Relaxed surfaces of NdRh4Ga4 (P4/nmm)

Miller indices refer to the conventional cell with roughly a = 4.3 Å, c = 16.2 Å. A slab's termination, or an adsorbate's site, needn't be the most stable one. Unless it was free, the lattice is the bulk crystal's, which may come from another functional.

A (001) slab (16 Ga, 4 Nd and 16 Rh atoms), relaxed in RPBE with the first 22 atoms held:
36
Lattice="4.2448 0 0 0 8.4895 0 0 0 32.4861" pbc="T T F"
Ga 3.184 1.061 11.756
Ga 3.184 5.306 11.756
Ga 1.061 3.184 11.936
Ga 1.061 7.428 11.936
Rh 1.061 1.061 13.396
Rh 3.184 3.184 13.396
Rh 1.061 5.306 13.396
Rh 3.184 7.428 13.396
Ga 3.184 1.061 14.838
Ga 3.184 5.306 14.838
Nd 1.061 3.184 15.931
Nd 1.061 7.428 15.931
Rh 3.184 1.061 17.359
Rh 3.184 5.306 17.359
Ga 1.061 1.061 18.726
Ga 3.184 3.184 18.726
Ga 1.061 5.306 18.726
Ga 3.184 7.428 18.726
Rh 1.061 3.184 20.291
Rh 1.061 7.428 20.291
Rh 3.184 1.061 20.367
Rh 3.184 5.306 20.367
Nd 3.184 1.061 8.245
Ga 1.061 3.371 8.831
Ga 1.061 7.241 8.831
Rh 1.061 1.061 10.263
Rh 3.184 3.179 10.274
Rh 1.061 5.306 10.35
Rh 3.184 7.433 10.274
Ga 3.184 3.14 21.948
Ga 1.061 5.306 21.865
Ga 3.184 7.472 21.948
Ga 1.061 1.061 22.057
Rh 1.061 3.291 23.346
Rh 1.061 7.321 23.346
Nd 3.184 5.306 24.248

A (001) slab with H added as an adsorbate (32 Ga, 1 H, 8 Nd and 32 Rh atoms), relaxed in RPBE with the first 58 atoms held:
73
Lattice="8.4895 0 0 0 8.4895 0 0 0 32.4861" pbc="T T F"
Nd 3.184 1.061 6.995
Nd 7.428 1.061 6.995
Ga 1.061 3.371 7.581
Ga 5.306 3.371 7.581
Ga 1.061 7.241 7.581
Ga 5.306 7.241 7.581
Rh 1.061 1.061 9.013
Rh 5.306 1.061 9.013
Rh 3.184 3.179 9.024
Rh 7.428 3.179 9.024
Rh 3.184 7.433 9.024
Rh 7.428 7.433 9.024
Rh 1.061 5.306 9.1
Rh 5.306 5.306 9.1
Ga 3.184 1.061 10.506
Ga 7.428 1.061 10.506
Ga 3.184 5.306 10.506
Ga 7.428 5.306 10.506
Ga 1.061 3.184 10.686
Ga 5.306 3.184 10.686
Ga 1.061 7.428 10.686
Ga 5.306 7.428 10.686
Rh 1.061 1.061 12.146
Rh 5.306 1.061 12.146
Rh 3.184 3.184 12.146
Rh 7.428 3.184 12.146
Rh 1.061 5.306 12.146
Rh 5.306 5.306 12.146
Rh 3.184 7.428 12.146
Rh 7.428 7.428 12.146
Ga 3.184 1.061 13.588
Ga 7.428 1.061 13.588
Ga 3.184 5.306 13.588
Ga 7.428 5.306 13.588
Nd 1.061 3.184 14.681
Nd 5.306 3.184 14.681
Nd 1.061 7.428 14.681
Nd 5.306 7.428 14.681
Rh 3.184 1.061 16.109
Rh 7.428 1.061 16.109
Rh 3.184 5.306 16.109
Rh 7.428 5.306 16.109
Ga 1.061 1.061 17.476
Ga 5.306 1.061 17.476
Ga 3.184 3.184 17.476
Ga 7.428 3.184 17.476
Ga 1.061 5.306 17.476
Ga 5.306 5.306 17.476
Ga 3.184 7.428 17.476
Ga 7.428 7.428 17.476
Rh 1.061 3.184 19.041
Rh 5.306 3.184 19.041
Rh 1.061 7.428 19.041
Rh 5.306 7.428 19.041
Rh 3.184 1.061 19.117
Rh 7.428 1.061 19.117
Rh 3.184 5.306 19.117
Rh 7.428 5.306 19.117
Ga 1.061 5.276 20.6
Ga 5.306 5.291 20.628
Ga 3.183 3.145 20.705
Ga 7.429 3.145 20.705
Ga 3.21 7.47 20.679
Ga 7.402 7.47 20.679
Ga 5.306 1.042 20.812
Ga 1.061 1.086 20.785
Rh 1.061 7.331 22.031
Rh 1.061 3.292 22.114
Rh 5.306 3.27 22.085
Rh 5.306 7.29 22.106
Nd 3.144 5.34 23.008
Nd 7.468 5.34 23.008
H 1.061 6.852 23.66

A (001) slab with H added as an adsorbate (32 Ga, 1 H, 8 Nd and 32 Rh atoms), relaxed in RPBE with the first 58 atoms held:
73
Lattice="8.4895 0 0 0 8.4895 0 0 0 32.4861" pbc="T T F"
Nd 3.184 5.306 6.988
Nd 7.428 5.306 6.988
Rh 1.061 3.291 7.891
Rh 5.306 3.291 7.891
Rh 1.061 7.321 7.891
Rh 5.306 7.321 7.891
Ga 1.061 1.061 9.179
Ga 5.306 1.061 9.179
Ga 3.184 3.14 9.288
Ga 7.428 3.14 9.288
Ga 3.184 7.472 9.288
Ga 7.428 7.472 9.288
Ga 1.061 5.306 9.371
Ga 5.306 5.306 9.371
Rh 3.184 1.061 10.87
Rh 7.428 1.061 10.87
Rh 1.061 3.184 10.945
Rh 5.306 3.184 10.945
Rh 3.184 5.306 10.87
Rh 7.428 5.306 10.87
Rh 1.061 7.428 10.945
Rh 5.306 7.428 10.945
Ga 1.061 1.061 12.51
Ga 5.306 1.061 12.51
Ga 3.184 3.184 12.51
Ga 7.428 3.184 12.51
Ga 1.061 5.306 12.51
Ga 5.306 5.306 12.51
Ga 3.184 7.428 12.51
Ga 7.428 7.428 12.51
Rh 3.184 1.061 13.877
Rh 7.428 1.061 13.877
Rh 3.184 5.306 13.877
Rh 7.428 5.306 13.877
Nd 1.061 3.184 15.305
Nd 5.306 3.184 15.305
Nd 1.061 7.428 15.305
Nd 5.306 7.428 15.305
Ga 3.184 1.061 16.398
Ga 7.428 1.061 16.398
Ga 3.184 5.306 16.398
Ga 7.428 5.306 16.398
Rh 1.061 1.061 17.84
Rh 5.306 1.061 17.84
Rh 3.184 3.184 17.84
Rh 7.428 3.184 17.84
Rh 1.061 5.306 17.84
Rh 5.306 5.306 17.84
Rh 3.184 7.428 17.84
Rh 7.428 7.428 17.84
Ga 1.061 3.184 19.3
Ga 5.306 3.184 19.3
Ga 1.061 7.428 19.3
Ga 5.306 7.428 19.3
Ga 3.184 1.061 19.481
Ga 7.428 1.061 19.481
Ga 3.184 5.306 19.481
Ga 7.428 5.306 19.481
Rh 1.061 5.303 20.882
Rh 5.306 5.313 20.885
Rh 1.061 1.055 20.957
Rh 5.306 1.072 20.996
Rh 3.172 3.173 20.981
Rh 7.44 3.173 20.981
Rh 3.18 7.442 20.964
Rh 7.432 7.442 20.964
Ga 5.306 3.349 22.369
Ga 1.061 3.378 22.396
Ga 1.061 7.212 22.417
Ga 5.306 7.285 22.359
Nd 3.082 1.081 23.028
Nd 7.53 1.081 23.028
H 1.061 2.466 23.946

A (001) slab with CH3 added as an adsorbate (1 C, 32 Ga, 3 H, 8 Nd and 32 Rh atoms), relaxed in RPBE with the first 58 atoms held:
76
Lattice="8.4895 0 0 0 8.4895 0 0 0 32.4861" pbc="T T F"
Nd 3.184 1.061 6.995
Nd 7.428 1.061 6.995
Ga 1.061 3.371 7.581
Ga 5.306 3.371 7.581
Ga 1.061 7.241 7.581
Ga 5.306 7.241 7.581
Rh 1.061 1.061 9.013
Rh 5.306 1.061 9.013
Rh 3.184 3.179 9.024
Rh 7.428 3.179 9.024
Rh 3.184 7.433 9.024
Rh 7.428 7.433 9.024
Rh 1.061 5.306 9.1
Rh 5.306 5.306 9.1
Ga 3.184 1.061 10.506
Ga 7.428 1.061 10.506
Ga 3.184 5.306 10.506
Ga 7.428 5.306 10.506
Ga 1.061 3.184 10.686
Ga 5.306 3.184 10.686
Ga 1.061 7.428 10.686
Ga 5.306 7.428 10.686
Rh 1.061 1.061 12.146
Rh 5.306 1.061 12.146
Rh 3.184 3.184 12.146
Rh 7.428 3.184 12.146
Rh 1.061 5.306 12.146
Rh 5.306 5.306 12.146
Rh 3.184 7.428 12.146
Rh 7.428 7.428 12.146
Ga 3.184 1.061 13.588
Ga 7.428 1.061 13.588
Ga 3.184 5.306 13.588
Ga 7.428 5.306 13.588
Nd 1.061 3.184 14.681
Nd 5.306 3.184 14.681
Nd 1.061 7.428 14.681
Nd 5.306 7.428 14.681
Rh 3.184 1.061 16.109
Rh 7.428 1.061 16.109
Rh 3.184 5.306 16.109
Rh 7.428 5.306 16.109
Ga 1.061 1.061 17.476
Ga 5.306 1.061 17.476
Ga 3.184 3.184 17.476
Ga 7.428 3.184 17.476
Ga 1.061 5.306 17.476
Ga 5.306 5.306 17.476
Ga 3.184 7.428 17.476
Ga 7.428 7.428 17.476
Rh 1.061 3.184 19.041
Rh 5.306 3.184 19.041
Rh 1.061 7.428 19.041
Rh 5.306 7.428 19.041
Rh 3.184 1.061 19.117
Rh 7.428 1.061 19.117
Rh 3.184 5.306 19.117
Rh 7.428 5.306 19.117
Ga 1.061 5.286 20.602
Ga 5.306 5.284 20.628
Ga 3.186 3.144 20.706
Ga 7.426 3.144 20.706
Ga 3.202 7.472 20.676
Ga 7.41 7.472 20.676
Ga 5.306 1.044 20.811
Ga 1.061 1.083 20.773
Rh 1.061 3.287 22.098
Rh 5.306 3.265 22.09
Rh 5.306 7.289 22.093
Rh 1.061 7.353 22.056
Nd 3.137 5.349 23.001
Nd 7.475 5.349 23.001
C 1.061 7.043 24.222
H 1.061 6.01 24.676
H 0.189 7.555 24.671
H 1.933 7.555 24.671

A (001) slab with CH3 added as an adsorbate (1 C, 32 Ga, 3 H, 8 Nd and 32 Rh atoms), relaxed in RPBE with the first 58 atoms held:
76
Lattice="8.4895 0 0 0 8.4895 0 0 0 32.4861" pbc="T T F"
Nd 3.184 5.306 6.988
Nd 7.428 5.306 6.988
Rh 1.061 3.291 7.891
Rh 5.306 3.291 7.891
Rh 1.061 7.321 7.891
Rh 5.306 7.321 7.891
Ga 1.061 1.061 9.179
Ga 5.306 1.061 9.179
Ga 3.184 3.14 9.288
Ga 7.428 3.14 9.288
Ga 3.184 7.472 9.288
Ga 7.428 7.472 9.288
Ga 1.061 5.306 9.371
Ga 5.306 5.306 9.371
Rh 3.184 1.061 10.87
Rh 7.428 1.061 10.87
Rh 1.061 3.184 10.945
Rh 5.306 3.184 10.945
Rh 3.184 5.306 10.87
Rh 7.428 5.306 10.87
Rh 1.061 7.428 10.945
Rh 5.306 7.428 10.945
Ga 1.061 1.061 12.51
Ga 5.306 1.061 12.51
Ga 3.184 3.184 12.51
Ga 7.428 3.184 12.51
Ga 1.061 5.306 12.51
Ga 5.306 5.306 12.51
Ga 3.184 7.428 12.51
Ga 7.428 7.428 12.51
Rh 3.184 1.061 13.877
Rh 7.428 1.061 13.877
Rh 3.184 5.306 13.877
Rh 7.428 5.306 13.877
Nd 1.061 3.184 15.305
Nd 5.306 3.184 15.305
Nd 1.061 7.428 15.305
Nd 5.306 7.428 15.305
Ga 3.184 1.061 16.398
Ga 7.428 1.061 16.398
Ga 3.184 5.306 16.398
Ga 7.428 5.306 16.398
Rh 1.061 1.061 17.84
Rh 5.306 1.061 17.84
Rh 3.184 3.184 17.84
Rh 7.428 3.184 17.84
Rh 1.061 5.306 17.84
Rh 5.306 5.306 17.84
Rh 3.184 7.428 17.84
Rh 7.428 7.428 17.84
Ga 1.061 3.184 19.3
Ga 5.306 3.184 19.3
Ga 1.061 7.428 19.3
Ga 5.306 7.428 19.3
Ga 3.184 1.061 19.481
Ga 7.428 1.061 19.481
Ga 3.184 5.306 19.481
Ga 7.428 5.306 19.481
Rh 1.061 5.318 20.885
Rh 5.306 5.299 20.881
Rh 1.061 1.052 21.009
Rh 5.306 1.052 20.979
Rh 3.181 3.171 20.961
Rh 7.432 3.17 20.96
Rh 3.168 7.439 20.983
Rh 7.442 7.439 20.979
Ga 5.309 3.344 22.371
Ga 1.06 3.397 22.407
Ga 1.06 7.218 22.447
Ga 5.305 7.243 22.38
Nd 7.466 1.041 22.999
Nd 3.151 1.051 22.995
C 1.03 7.65 24.564
H 1.11 0.188 24.981
H 1.86 7.067 24.994
H 0.103 7.213 24.971

A (001) slab with CH3 added as an adsorbate (1 C, 32 Ga, 3 H, 8 Nd and 32 Rh atoms), relaxed in RPBE with the first 58 atoms held:
76
Lattice="8.4895 0 0 0 8.4895 0 0 0 32.4861" pbc="T T F"
Nd 3.184 1.061 6.995
Nd 7.428 1.061 6.995
Ga 1.061 3.371 7.581
Ga 5.306 3.371 7.581
Ga 1.061 7.241 7.581
Ga 5.306 7.241 7.581
Rh 1.061 1.061 9.013
Rh 5.306 1.061 9.013
Rh 3.184 3.179 9.024
Rh 7.428 3.179 9.024
Rh 3.184 7.433 9.024
Rh 7.428 7.433 9.024
Rh 1.061 5.306 9.1
Rh 5.306 5.306 9.1
Ga 3.184 1.061 10.506
Ga 7.428 1.061 10.506
Ga 3.184 5.306 10.506
Ga 7.428 5.306 10.506
Ga 1.061 3.184 10.686
Ga 5.306 3.184 10.686
Ga 1.061 7.428 10.686
Ga 5.306 7.428 10.686
Rh 1.061 1.061 12.146
Rh 5.306 1.061 12.146
Rh 3.184 3.184 12.146
Rh 7.428 3.184 12.146
Rh 1.061 5.306 12.146
Rh 5.306 5.306 12.146
Rh 3.184 7.428 12.146
Rh 7.428 7.428 12.146
Ga 3.184 1.061 13.588
Ga 7.428 1.061 13.588
Ga 3.184 5.306 13.588
Ga 7.428 5.306 13.588
Nd 1.061 3.184 14.681
Nd 5.306 3.184 14.681
Nd 1.061 7.428 14.681
Nd 5.306 7.428 14.681
Rh 3.184 1.061 16.109
Rh 7.428 1.061 16.109
Rh 3.184 5.306 16.109
Rh 7.428 5.306 16.109
Ga 1.061 1.061 17.476
Ga 5.306 1.061 17.476
Ga 3.184 3.184 17.476
Ga 7.428 3.184 17.476
Ga 1.061 5.306 17.476
Ga 5.306 5.306 17.476
Ga 3.184 7.428 17.476
Ga 7.428 7.428 17.476
Rh 1.061 3.184 19.041
Rh 5.306 3.184 19.041
Rh 1.061 7.428 19.041
Rh 5.306 7.428 19.041
Rh 3.184 1.061 19.117
Rh 7.428 1.061 19.117
Rh 3.184 5.306 19.117
Rh 7.428 5.306 19.117
Ga 3.184 3.184 20.736
Ga 7.429 3.163 20.678
Ga 1.088 5.306 20.657
Ga 5.278 5.306 20.657
Ga 3.184 7.428 20.736
Ga 7.429 7.449 20.678
Ga 1.061 1.061 20.764
Ga 5.308 1.061 20.765
Rh 1.034 3.257 22.08
Rh 5.334 3.258 22.081
Rh 1.034 7.354 22.08
Rh 5.335 7.354 22.081
Nd 7.427 5.308 23.012
Nd 3.181 5.306 23.268
C 3.162 5.298 25.74
H 2.778 4.346 26.149
H 4.172 5.443 26.17
H 2.531 6.108 26.152
